Relaxed structures from a DFT study of interstitial H in amorphous InGaZnO4

They can include metastable forms and reference structures, such as a clean host or a free molecule. Learned potentials proposed many of the starting structures, and made any amorphous part.

A periodic cell (24 Ga, 1 H, 24 In, 96 O and 24 Zn atoms, charge -1), relaxed in HSE06:
169
Lattice="12.9591 0 0 0 12.9591 0 0 0 12.9591" pbc="T T T"
O 7.512 0.491 0.094
O 10.384 0.646 0.237
O 3.38 5.773 0.311
Zn 1.141 10.173 0.283
In 5.423 6.154 0.396
Zn 11.25 9.796 0.538
In 10.215 2.668 0.608
Zn 8.701 8.248 0.767
In 12.032 6.916 0.937
O 0.392 1.009 1.132
O 2.805 9.591 1.072
Zn 11.786 12.729 1.136
O 7.609 6.747 1.191
O 9.546 4.505 1.267
O 12.559 10.985 1.295
O 6.6 2.532 1.536
O 10.435 8.277 1.483
In 4.328 11.022 1.512
In 2.57 4.332 1.624
O 6.069 9.586 1.588
O 8.893 11.481 1.646
O 3.492 12.942 1.655
Ga 7.085 0.807 1.884
Zn 1.62 12.726 1.928
O 3.949 2.904 2.176
O 0.819 6.961 2.214
Ga 7.306 10.825 2.238
O 5.615 5.338 2.288
O 6.134 12.272 2.387
O 0.683 3.925 2.453
In 2.36 8.225 2.533
O 10.9 2.553 2.616
Ga 5.614 3.542 2.698
Ga 3.624 1.297 2.95
O 11.476 5.963 2.912
In 12.83 2.05 3.035
Ga 7.62 6.241 2.984
O 4.232 7.654 3.005
O 1.458 11.187 2.998
O 8.42 0.926 3.15
Zn 9.773 12.418 3.239
O 11.667 12.598 3.177
In 10.138 4.346 3.336
Ga 0.342 5.537 3.269
Ga 12.584 10.972 3.336
O 2.861 5.297 3.549
O 1.876 1.193 3.646
Zn 10.599 7.861 3.563
O 4.247 10.601 3.645
O 8.101 4.576 3.662
In 5.605 8.974 3.835
O 11.877 9.329 3.836
O 7.484 9.932 3.786
Ga 4.618 6.007 3.88
O 8.848 7.237 4.094
O 4.922 1.202 4.245
O 6.365 6.956 4.185
O 5.377 4.07 4.494
O 1.946 8.913 4.53
Ga 2.426 10.757 4.488
Zn 5.019 12.214 4.572
In 7.965 0.907 5.106
O 12.776 1.99 5.119
O 0.508 5.462 5.087
O 9.284 11.934 5.147
Zn 7.19 4.403 5.329
O 0.363 11.037 5.298
O 10.752 4.122 5.433
Ga 1.549 1.545 5.478
O 3.221 12.031 5.523
In 2.449 4.934 5.64
O 11.378 7.224 5.643
Ga 7.625 7.608 5.56
In 12.906 8.895 5.629
Zn 7.887 10.528 5.551
O 4.098 6.293 5.748
O 6.64 12.341 5.776
O 2.74 2.882 5.874
In 4.834 2.545 5.965
O 7.033 2.542 6.047
Ga 11.846 5.461 5.985
O 6.34 9.018 5.982
Zn 11.313 2.349 6.321
In 3.266 8.264 6.301
O 9.54 1.338 6.534
O 8.834 8.825 6.503
O 7.199 5.975 6.57
Ga 9.948 12.436 6.79
Ga 0.218 11.943 6.851
O 1.396 0.492 7.035
Ga 10.407 7.999 7.014
O 1.277 8.114 7.099
O 11.581 9.379 7.324
O 11.63 12.673 7.4
O 4.617 0.999 7.479
Ga 5.492 5.907 7.472
Ga 6.097 12.75 7.502
O 4.826 4.149 7.554
In 3.141 12.144 7.566
Zn 8.087 2.267 7.709
O 2.112 5.234 7.73
H 1.361 9.867 7.665
O 12.284 5.432 7.768
O 1.359 10.827 7.86
In 5.353 9.322 7.981
O 5.052 11.36 7.99
O 8.889 11.584 8.022
O 12.396 2.383 8.151
O 9.774 6.801 8.247
O 4.5 7.318 8.164
Zn 8.577 9.681 8.329
Zn 8.296 5.559 8.405
O 7.115 0.814 8.586
In 0.831 6.722 8.561
Ga 3.325 4.279 8.678
Zn 1.287 1.67 8.751
O 8.571 3.694 8.796
Ga 12.283 4.012 8.923
O 2.898 2.597 9.249
O 6.491 5.875 9.158
O 7.009 9.048 9.192
Zn 11.784 9.823 9.213
Zn 11.622 0.491 9.345
O 2.54 12.572 9.513
Zn 8.544 12.857 9.53
In 4.709 1.565 9.588
O 9.929 1.257 9.808
O 12.323 7.83 9.784
O 4.022 9.475 9.792
O 12.309 11.56 9.834
O 9.887 9.275 9.86
O 10.892 4.312 10.126
Ga 9.53 3.02 10.206
O 3.895 5.175 10.238
In 10.378 7.122 10.225
In 3.978 7.452 10.196
O 0.515 4.515 10.26
Zn 7.028 7.501 10.334
O 1.963 7.055 10.383
Ga 0.961 12.125 10.424
O 0.395 0.996 10.541
Zn 5.903 4.579 10.452
O 5.033 12.835 10.61
O 5.888 2.704 10.762
In 3.749 11.227 10.805
O 8.544 6.492 10.888
O 8.16 11.811 11.136
Ga 9.006 10.139 11.211
Zn 0.476 7.694 11.417
Ga 12.07 4.815 11.63
In 2.215 5.124 11.579
O 5.452 7.563 11.743
O 1.829 11.272 11.778
O 8.835 3.184 11.915
Zn 6.348 12.426 11.867
O 10.833 6.189 12.177
O 7.92 9.087 12.225
In 0.654 2.079 12.302
O 6.58 4.791 12.33
O 10.241 10.895 12.328
Zn 6.852 2.744 12.46
O 11.923 3.209 12.503
O 0.407 5.899 12.503
O 5.084 10.975 12.466
In 8.639 5.34 12.605
Zn 5.996 9.268 12.577
O 2.157 3.351 12.681
O 12.808 8.692 12.859
Ga 9.104 12.34 12.879

A periodic cell (24 Ga, 24 In, 96 O and 24 Zn atoms), relaxed in r2SCAN:
168
Lattice="12.9591 0 0 0 12.9591 0 0 0 12.9591" pbc="T T T"
Ga 9.148 12.279 0.003
Zn 1.238 10.171 0.102
O 7.59 0.433 0.152
O 10.455 0.594 0.169
O 3.352 5.722 0.234
In 5.39 6.136 0.338
In 10.239 2.63 0.539
Zn 11.354 9.763 0.567
Zn 8.775 8.245 0.782
In 12.041 6.891 0.962
Zn 11.865 12.705 1.047
O 0.48 0.959 1.067
O 2.858 9.687 1.054
O 9.656 4.511 1.203
O 7.657 6.732 1.161
O 12.695 10.992 1.255
O 6.586 2.528 1.483
In 2.547 4.264 1.522
O 10.479 8.297 1.56
In 4.418 11.07 1.556
O 3.485 12.93 1.642
O 6.186 9.588 1.671
O 8.972 11.493 1.792
Ga 7.112 0.825 1.907
Zn 1.632 12.597 1.932
O 3.917 2.857 2.161
O 5.53 5.304 2.208
O 0.823 7.102 2.278
O 0.658 3.945 2.392
Ga 7.387 10.841 2.398
O 6.18 12.281 2.445
O 10.906 2.482 2.56
In 2.316 8.439 2.592
Ga 5.587 3.516 2.66
O 11.525 5.974 2.925
Ga 3.626 1.255 2.968
In 12.862 2.017 2.958
Ga 7.706 6.301 2.969
O 4.152 7.666 2.988
O 1.49 11.062 3.093
O 11.785 12.625 3.132
O 8.453 1.011 3.163
Ga 0.443 5.58 3.245
Zn 9.884 12.596 3.244
In 10.184 4.321 3.273
Ga 12.598 10.951 3.257
O 2.798 5.263 3.486
O 1.868 1.095 3.636
O 8.134 4.615 3.61
Zn 10.658 7.857 3.618
O 4.248 10.649 3.693
Ga 4.585 5.983 3.761
In 5.543 8.974 3.821
O 11.96 9.376 3.92
O 7.386 10.012 4.012
O 6.348 6.952 4.086
O 8.831 7.339 4.113
O 4.952 1.191 4.245
O 5.376 4.07 4.444
Zn 5.106 12.209 4.635
Ga 2.417 10.851 4.658
O 2.196 8.959 4.773
In 8.02 0.975 5.14
O 12.787 2.065 5.051
O 0.519 5.549 5.078
O 9.457 12.082 5.165
Zn 7.196 4.456 5.269
Ga 1.527 1.531 5.445
O 10.746 4.194 5.37
Ga 7.492 7.643 5.541
O 0.542 11.059 5.544
In 2.413 4.809 5.55
O 11.32 7.323 5.603
Zn 8.123 10.712 5.607
O 3.311 12.081 5.627
O 4.111 6.183 5.66
O 2.778 2.821 5.833
In 12.883 9.009 5.807
O 6.727 12.378 5.822
Ga 11.821 5.554 5.917
In 4.883 2.539 5.975
O 7.066 2.623 6.035
O 5.893 8.738 6.023
Zn 11.339 2.472 6.264
In 3.077 7.838 6.327
O 7.154 6.002 6.544
O 8.65 8.92 6.482
O 9.603 1.459 6.558
Ga 10.037 12.581 6.867
Ga 10.268 8.042 6.954
O 1.403 0.615 7.053
Ga 0.281 12.006 7.077
O 1.224 8.055 7.154
Ga 5.445 5.959 7.385
O 11.447 9.408 7.373
O 4.822 4.186 7.513
O 4.656 1.044 7.551
O 2.151 5.325 7.632
O 11.667 12.694 7.622
Ga 6.121 12.777 7.571
Zn 8.101 2.367 7.703
O 12.174 5.571 7.715
In 3.145 12.308 7.665
O 5.049 11.324 7.844
O 12.388 2.591 7.986
O 4.361 7.458 7.976
O 8.922 11.612 7.979
In 5.508 9.346 8.061
O 9.657 6.855 8.191
O 1.353 11.199 8.342
Zn 8.678 9.748 8.385
O 7.255 0.84 8.512
Ga 3.307 4.293 8.604
Zn 8.179 5.647 8.55
In 0.792 6.664 8.642
Zn 1.117 1.832 8.674
Ga 12.149 4.132 8.845
O 8.408 3.755 8.905
O 6.294 6.034 9.148
O 2.759 2.687 9.241
O 7.133 9.072 9.264
Zn 11.815 9.79 9.268
Zn 8.537 12.859 9.553
Zn 11.526 0.241 9.671
In 4.449 1.466 9.749
O 2.864 12.836 9.694
O 9.935 1.268 9.836
O 12.322 7.822 9.814
O 4.185 9.457 9.773
O 9.916 9.243 9.896
O 10.81 4.374 10.11
O 0.433 4.739 10.125
O 12.229 11.425 10.143
Ga 1.076 11.958 10.117
Ga 9.485 3.024 10.212
O 3.87 5.218 10.159
In 10.373 7.087 10.167
In 4.02 7.432 10.152
O 0.398 0.892 10.368
Zn 5.862 4.557 10.36
O 1.991 7.103 10.411
O 5.385 12.696 10.4
Zn 7.076 7.584 10.491
O 8.515 6.351 10.729
O 5.693 2.703 10.807
In 3.918 11.228 10.796
O 8.262 11.785 11.149
Ga 9.033 10.093 11.241
Zn 0.493 7.701 11.434
In 2.188 5.113 11.507
O 1.923 11.123 11.541
Ga 12.042 4.83 11.613
O 5.447 7.612 11.771
O 8.786 3.147 11.926
Zn 6.467 12.439 11.878
In 0.665 1.956 12.168
O 6.576 4.814 12.24
O 10.8 6.224 12.167
O 7.937 8.951 12.18
O 11.933 3.142 12.349
Zn 6.777 2.787 12.428
O 0.39 5.859 12.529
O 10.203 10.784 12.463
O 5.185 11.006 12.512
O 2.13 3.296 12.554
In 8.646 5.333 12.572
Zn 6.043 9.273 12.668
O 12.873 8.679 12.895
